Relaxed crystal structures

RbTiTaO5 (P21/m), relaxed in r2SCAN:
{"group": "P2_1/m", "cell": {"a": 6.414, "b": 3.827, "c": 10.184, "beta": 89.1}, "sites": [["Rb", "2e", 0.6991, 0.75, 0.3601], ["Ti", "2e", 0.8166, 0.25, 0.0602], ["Ta", "2e", 0.2659, 0.25, 0.1977], ["O", "2e", 0.3377, 0.25, 0.3666], ["O", "2e", 0.9583, 0.25, 0.2175], ["O", "2e", 0.5602, 0.25, 0.1277], ["O", "2e", 0.7421, 0.25, 0.8544], ["O", "2e", 0.1462, 0.25, 0.9834]]}

RbSnTaO5 (P21/m), relaxed in r2SCAN:
{"group": "P2_1/m", "cell": {"a": 6.474, "b": 3.954, "c": 10.328, "beta": 89.7}, "sites": [["Rb", "2e", 0.6975, 0.75, 0.3581], ["Sn", "2e", 0.8096, 0.25, 0.0524], ["Ta", "2e", 0.2608, 0.25, 0.207], ["O", "2e", 0.333, 0.25, 0.3732], ["O", "2e", 0.9575, 0.25, 0.2235], ["O", "2e", 0.5361, 0.25, 0.1313], ["O", "2e", 0.7507, 0.25, 0.8477], ["O", "2e", 0.1408, 0.25, 0.9898]]}

CsHfTaO5 (P21/m), relaxed in r2SCAN:
{"group": "P2_1/m", "cell": {"a": 6.534, "b": 3.945, "c": 10.829, "beta": 90.74}, "sites": [["Cs", "2e", 0.7085, 0.75, 0.3663], ["Hf", "2e", 0.8009, 0.25, 0.051], ["Ta", "2e", 0.2577, 0.25, 0.2006], ["O", "2e", 0.332, 0.25, 0.36], ["O", "2e", 0.9581, 0.25, 0.2111], ["O", "2e", 0.5345, 0.25, 0.1273], ["O", "2e", 0.75, 0.25, 0.8463], ["O", "2e", 0.1463, 0.25, 0.9926]]}

CsHfTaO5 (C2/m), relaxed in r2SCAN:
{"group": "C2/m", "cell": {"a": 20.677, "b": 3.931, "c": 6.564, "beta": 90.46}, "sites": [["Cs", "4i", 0.9435, 0, 0.7202], ["Hf", "4i", 0.2773, 0, 0.8007], ["Ta", "4i", 0.3551, 0, 0.2577], ["O", "4i", 0.4393, 0, 0.3219], ["O", "4i", 0.3602, 0, 0.9589], ["O", "4i", 0.3179, 0, 0.5355], ["O", "4i", 0.1699, 0, 0.7504], ["O", "4i", 0.246, 0, 0.1469]]}

CsPbTaO5 (C2/m), relaxed in r2SCAN:
{"group": "C2/m", "cell": {"a": 20.734, "b": 3.99, "c": 6.713, "beta": 91.47}, "sites": [["Cs", "4i", 0.9435, 0, 0.7164], ["Pb", "4i", 0.2786, 0, 0.7953], ["Ta", "4i", 0.3573, 0, 0.2568], ["O", "4i", 0.4418, 0, 0.3161], ["O", "4i", 0.3656, 0, 0.9642], ["O", "4i", 0.3243, 0, 0.5275], ["O", "4i", 0.1672, 0, 0.752], ["O", "4i", 0.2503, 0, 0.1486]]}

RbHfTaO5 (C2/m), relaxed in r2SCAN:
{"group": "C2/m", "cell": {"a": 19.816, "b": 3.913, "c": 6.539, "beta": 89.29}, "sites": [["Rb", "4i", 0.9427, 0, 0.707], ["Hf", "4i", 0.2784, 0, 0.7985], ["Ta", "4i", 0.3604, 0, 0.2495], ["O", "4i", 0.4478, 0, 0.3126], ["O", "4i", 0.3657, 0, 0.9488], ["O", "4i", 0.3207, 0, 0.5298], ["O", "4i", 0.166, 0, 0.7569], ["O", "4i", 0.2462, 0, 0.1464]]}

CsHfTaO5 (C2/m), relaxed in PBEsol:
{"group": "C2/m", "cell": {"a": 20.466, "b": 3.923, "c": 6.547, "beta": 90.39}, "sites": [["Cs", "4i", 0.9429, 0, 0.7152], ["Hf", "4i", 0.2772, 0, 0.8004], ["Ta", "4i", 0.3558, 0, 0.2559], ["O", "4i", 0.441, 0, 0.3212], ["O", "4i", 0.3614, 0, 0.9563], ["O", "4i", 0.318, 0, 0.534], ["O", "4i", 0.1691, 0, 0.752], ["O", "4i", 0.2461, 0, 0.1459]]}
